Relaxed crystal structures

K4FeCrS4 (I222), relaxed in r2SCAN:
{"group": "I222", "cell": {"a": 6.946, "b": 12.62, "c": 5.911}, "sites": [["Cr", "2a", 0, 0, 0], ["Fe", "2c", 0, 0, 0.5], ["K", "8k", 0.1553, 0.353, 0.2525], ["S", "8k", 0.1904, 0.1018, 0.2602]]}
